Relaxed surfaces of BiOI (P4/nmm)

Miller indices refer to the conventional cell with roughly a = 4.0 Å, c = 9.2 Å. A slab's termination, or an adsorbate's site, needn't be the most stable one. Unless it was free, the lattice is the bulk crystal's, which may come from another functional.

A (001) slab (4 Bi, 4 I and 4 O atoms), relaxed in r2SCAN+D4:
12
Lattice="3.9937 0 0 0 3.9937 0 0 0 29.9559" pbc="T T F"
I 2.995 2.995 7.218
Bi 0.998 0.998 9.081
O 2.995 0.998 10.301
O 0.998 2.995 10.301
Bi 2.995 2.995 11.522
I 0.998 0.998 13.369
I 2.995 2.995 16.587
Bi 0.998 0.998 18.434
O 2.995 0.998 19.655
O 0.998 2.995 19.655
Bi 2.995 2.995 20.875
I 0.998 0.998 22.738
